Relaxed structures: P4132 Ta3Al2C(100) on P-3m1 Hf2N2S(01-11)

2 cells of Ta3Al2C(100) on 4 of Hf2N2S(01-11), with [010] along [2-1-10]; the film is strained by +1.4% and +0.8% in the plane and −0.7% along its normal. The learned potential PET-MAD placed the film on the substrate, for up to three pairs of terminations. DFT then relaxed up to 6 Å on each side of the interface, with the rest of the substrate held and the rest of the film rigid, and the same atoms of each slab alone.

The interface (28 Al, 14 C, 64 Hf, 64 N, 32 S and 42 Ta atoms), relaxed in r2SCAN+rVV10:
244
Lattice="-7.1416 0 0 0 -14.2048 0 0 0 48" pbc="T T F"
N -3.577 -8.672 6.956
N -0.006 -8.672 6.956
N -5.362 -1.57 6.956
N -1.791 -1.57 6.956
S -7.137 -11.942 7.585
S -3.566 -11.942 7.585
Hf -5.361 -9.536 7.63
Hf -1.791 -9.536 7.63
S -5.351 -4.84 7.585
S -1.781 -4.84 7.585
Hf -3.576 -2.434 7.63
Hf -0.005 -2.434 7.63
Hf -5.363 -13.979 7.974
Hf -1.793 -13.979 7.974
Hf -3.578 -6.877 7.974
Hf -0.007 -6.877 7.974
N -5.362 -7.707 8.707
N -1.791 -7.707 8.707
N -3.577 -0.604 8.707
N -0.006 -0.604 8.707
N -5.355 -10.207 9.648
N -1.784 -10.207 9.648
N -7.14 -3.105 9.648
N -3.57 -3.105 9.648
Hf -3.571 -11.082 10.374
Hf 0 -11.082 10.374
Hf -5.356 -3.979 10.374
Hf -1.785 -3.979 10.374
S -5.358 -13.209 10.563
S -1.787 -13.209 10.563
S -3.572 -6.106 10.563
S -0.002 -6.106 10.563
Hf -5.356 -8.292 10.69
Hf -1.785 -8.292 10.69
Hf -3.57 -1.189 10.69
Hf 0.001 -1.189 10.69
N -7.141 -9.152 11.366
N -3.57 -9.152 11.366
N -5.356 -2.049 11.366
N -1.785 -2.049 11.366
N -3.571 -11.574 12.47
N 0 -11.574 12.47
N -5.356 -4.471 12.47
N -1.785 -4.471 12.47
Hf -5.356 -12.423 13.205
Hf -1.785 -12.423 13.205
Hf -3.571 -5.321 13.205
Hf 0 -5.321 13.205
S -5.356 -7.473 13.309
S -1.785 -7.473 13.309
S -3.571 -0.37 13.309
S 0 -0.37 13.309
Hf -3.571 -9.625 13.413
Hf 0 -9.625 13.413
Hf -5.356 -2.522 13.413
Hf -1.785 -2.522 13.413
N -5.356 -10.474 14.147
N -1.785 -10.474 14.147
N -3.571 -3.372 14.147
N 0 -3.372 14.147
N -5.356 -12.92 15.254
N -1.785 -12.92 15.254
N -3.571 -5.818 15.254
N 0 -5.818 15.254
Hf -3.571 -13.769 15.988
Hf 0 -13.769 15.988
Hf -5.356 -6.667 15.988
Hf -1.785 -6.667 15.988
S -3.571 -8.819 16.093
S 0 -8.819 16.093
S -5.356 -1.717 16.093
S -1.785 -1.717 16.093
Hf -5.356 -10.971 16.197
Hf -1.785 -10.971 16.197
Hf -3.571 -3.869 16.197
Hf 0 -3.869 16.197
N -3.571 -11.82 16.931
N 0 -11.82 16.931
N -5.356 -4.718 16.931
N -1.785 -4.718 16.931
N -5.356 -7.164 18.038
N -1.785 -7.164 18.038
N -3.571 -0.062 18.038
N 0 -0.062 18.038
Hf -3.571 -8.013 18.772
Hf 0 -8.013 18.772
Hf -5.356 -0.911 18.772
Hf -1.785 -0.911 18.772
S -5.356 -10.165 18.877
S -1.785 -10.165 18.877
S -3.571 -3.063 18.877
S 0 -3.063 18.877
Hf -3.571 -12.318 18.981
Hf 0 -12.318 18.981
Hf -5.356 -5.215 18.981
Hf -1.785 -5.215 18.981
N -5.356 -13.167 19.715
N -1.785 -13.167 19.715
N -3.571 -6.064 19.715
N 0 -6.064 19.715
N -3.571 -8.511 20.822
N 0 -8.511 20.822
N -5.356 -1.408 20.822
N -1.785 -1.408 20.822
Hf -5.356 -9.36 21.556
Hf -1.785 -9.36 21.556
Hf -3.571 -2.257 21.556
Hf 0 -2.257 21.556
S -3.571 -11.512 21.66
S 0 -11.512 21.66
S -5.356 -4.41 21.66
S -1.785 -4.41 21.66
Hf -5.356 -13.664 21.765
Hf -1.785 -13.664 21.765
Hf -3.571 -6.562 21.765
Hf 0 -6.562 21.765
N -5.356 -7.411 22.499
N -1.785 -7.411 22.499
N -3.571 -0.309 22.499
N 0 -0.309 22.499
N -5.317 -9.863 23.606
N -1.729 -9.866 23.596
N -3.615 -2.753 23.608
N -0.06 -2.747 23.604
Hf -7.075 -10.716 24.344
Hf -3.504 -10.706 24.297
Hf -5.443 -3.596 24.312
Hf -1.843 -3.616 24.326
S -0.071 -5.777 24.425
S -3.639 -5.735 24.442
S -5.283 -12.87 24.484
S -1.728 -12.881 24.451
Hf -1.731 -7.917 24.549
Hf -3.602 -0.825 24.547
Hf -5.338 -7.908 24.571
Hf -0.044 -0.794 24.571
N -7.113 -8.791 25.3
N -3.524 -8.759 25.257
N -1.829 -1.677 25.319
N -5.395 -1.65 25.287
N -3.323 -11.206 26.338
N -5.69 -4.113 26.342
N -6.942 -11.24 26.395
N -1.951 -4.152 26.367
Hf -3.803 -4.929 27.008
Hf -1.615 -12.079 27.132
Hf -5.139 -12.035 27.116
S -5.386 -7.055 27.196
Hf -0.212 -5.029 27.178
Hf -3.276 -9.292 27.25
S -1.77 -7.163 27.291
Hf -1.977 -2.252 27.33
Hf -5.712 -2.227 27.294
S -0.009 -0.033 27.315
S -3.466 -14.103 27.381
Hf -6.939 -9.304 27.353
N -5.062 -10.076 27.937
N -3.872 -2.945 27.855
N -1.496 -10.217 28.173
N -0.32 -3.172 28.219
Al -3.345 -12.955 29.548
Al -3.085 -5.797 29.629
Ta -4.191 -3.267 29.821
Ta -4.613 -10.375 29.862
Ta -1.086 -10.823 30.128
Ta -0.649 -3.727 30.194
Al -6.232 -1.222 30.421
Al -6.479 -8.347 30.508
C -2.425 -2.588 30.741
C -2.745 -9.719 30.85
Ta -5.671 -12.622 31.021
Ta -5.569 -5.538 30.962
Al -1.198 -13.606 31.077
Al -1.149 -6.485 31.199
Ta -3.791 -7.935 31.405
Ta -3.687 -0.899 31.476
Ta -3.188 -11.533 32.115
Ta -3.092 -4.377 32.128
Al -5.718 -2.997 32.205
Al -5.86 -10.102 32.283
C -4.373 -13.279 32.611
Ta -1.425 -9.133 32.559
C -4.337 -6.138 32.612
Ta -1.294 -2.038 32.552
Al -0.484 -11.878 32.955
Al -0.375 -4.741 32.984
Ta -6.149 -7.346 33.168
Ta -6.129 -0.275 33.157
Ta -2.569 -13.843 33.795
Ta -2.572 -6.734 33.794
Al -3.997 -9.31 33.974
Al -3.947 -2.22 33.982
C -0.8 -7.923 34.334
C -0.785 -0.811 34.34
Ta -4.973 -12.052 34.365
Ta -4.945 -4.934 34.376
Al -2.21 -11.074 34.738
Al -2.161 -3.98 34.748
Ta -6.744 -9.686 34.935
Ta -6.715 -2.583 34.934
Ta -0.221 -13.245 35.553
Ta -0.221 -6.142 35.553
Al -4.75 -7.525 35.739
Al -4.75 -0.422 35.739
C -6.162 -11.464 36.118
Ta -2.01 -8.494 36.114
C -6.162 -4.362 36.118
Ta -2.01 -1.391 36.114
Al -2.972 -12.863 36.486
Al -2.972 -5.76 36.486
Ta -4.363 -10.274 36.663
Ta -4.363 -3.171 36.663
Ta -0.819 -10.917 37.298
Ta -0.819 -3.814 37.298
Al -6.536 -8.292 37.471
Al -6.536 -1.19 37.471
Ta -5.592 -12.685 37.843
Ta -5.592 -5.582 37.843
C -2.611 -9.712 37.869
C -2.611 -2.609 37.869
Al -1.162 -13.604 38.264
Al -1.162 -6.502 38.264
Ta -3.796 -7.905 38.385
Ta -3.796 -0.803 38.385
Ta -3.125 -11.509 39.062
Ta -3.125 -4.406 39.062
Al -5.803 -10.085 39.205
Al -5.803 -2.982 39.205
C -4.375 -13.257 39.534
Ta -1.366 -9.045 39.505
C -4.375 -6.155 39.534
Ta -1.366 -1.943 39.505
Al -0.524 -11.881 40.184
Ta -6.063 -7.389 40.217
Al -0.524 -4.779 40.184
Ta -6.063 -0.286 40.217
Ta -2.831 -13.955 40.83
C -0.874 -7.431 40.829
Ta -2.831 -6.853 40.83
C -0.874 -0.328 40.829
Al -3.893 -9.403 40.952
Al -3.893 -2.301 40.952
Ta -5.031 -12.015 41.053
Ta -5.031 -4.912 41.053

The strained slab of P4132 Ta3Al2C(100) alone (28 Al, 14 C and 42 Ta atoms), relaxed in r2SCAN+rVV10:
84
Lattice="-7.1416 0 0 0 -14.2048 0 0 0 25.6" pbc="T T F"
Al -3.159 -12.83 7.034
Al -3.159 -5.728 7.034
Ta -4.352 -10.461 7.342
Ta -4.353 -3.359 7.342
Ta -0.894 -10.946 7.844
Ta -0.893 -3.843 7.844
Al -6.394 -8.45 7.901
Al -6.394 -1.348 7.901
C -2.564 -9.718 8.224
C -2.564 -2.616 8.224
Ta -5.604 -12.679 8.495
Ta -5.604 -5.576 8.495
Al -1.186 -13.681 8.609
Al -1.186 -6.579 8.609
Ta -3.759 -8.023 8.902
Ta -3.759 -0.921 8.902
Ta -3.167 -11.47 9.621
Ta -3.167 -4.368 9.621
Al -5.784 -10.146 9.709
Al -5.784 -3.044 9.709
Ta -1.364 -9.171 10.042
Ta -1.364 -2.069 10.042
C -4.33 -13.285 10.071
C -4.33 -6.183 10.072
Al -0.428 -11.911 10.466
Al -0.428 -4.809 10.466
Ta -6.135 -7.414 10.636
Ta -6.134 -0.312 10.636
Ta -2.589 -13.873 11.28
Ta -2.589 -6.771 11.28
Al -3.984 -9.34 11.454
Al -3.984 -2.238 11.454
Ta -4.967 -12.082 11.849
C -0.798 -7.946 11.819
Ta -4.967 -4.98 11.849
C -0.798 -0.844 11.819
Al -2.196 -11.104 12.238
Al -2.196 -4.002 12.238
Ta -6.738 -9.718 12.408
Ta -6.738 -2.616 12.408
Ta -0.232 -13.275 13.033
Ta -0.232 -6.172 13.033
Al -4.761 -7.555 13.219
Al -4.761 -0.452 13.219
C -6.173 -11.495 13.598
Ta -2.022 -8.524 13.594
C -6.173 -4.392 13.598
Ta -2.022 -1.422 13.594
Al -2.983 -12.893 13.966
Al -2.983 -5.79 13.966
Ta -4.374 -10.304 14.142
Ta -4.374 -3.201 14.142
Ta -0.83 -10.947 14.777
Ta -0.83 -3.844 14.777
Al -6.548 -8.322 14.951
Al -6.548 -1.22 14.951
Ta -5.603 -12.715 15.322
C -2.622 -9.742 15.348
Ta -5.603 -5.612 15.322
C -2.622 -2.639 15.348
Al -1.174 -13.634 15.744
Al -1.174 -6.532 15.744
Ta -3.807 -7.935 15.864
Ta -3.807 -0.833 15.864
Ta -3.136 -11.539 16.542
Ta -3.136 -4.436 16.542
Al -5.814 -10.115 16.685
Al -5.814 -3.012 16.685
C -4.387 -13.287 17.014
Ta -1.378 -9.075 16.984
C -4.387 -6.185 17.014
Ta -1.378 -1.973 16.984
Al -0.536 -11.911 17.664
Ta -6.075 -7.419 17.697
Al -0.536 -4.809 17.664
Ta -6.075 -0.316 17.697
Ta -2.843 -13.985 18.31
C -0.885 -7.461 18.309
Ta -2.843 -6.883 18.31
C -0.885 -0.358 18.309
Al -3.904 -9.434 18.432
Al -3.904 -2.331 18.432
Ta -5.043 -12.045 18.533
Ta -5.043 -4.942 18.533
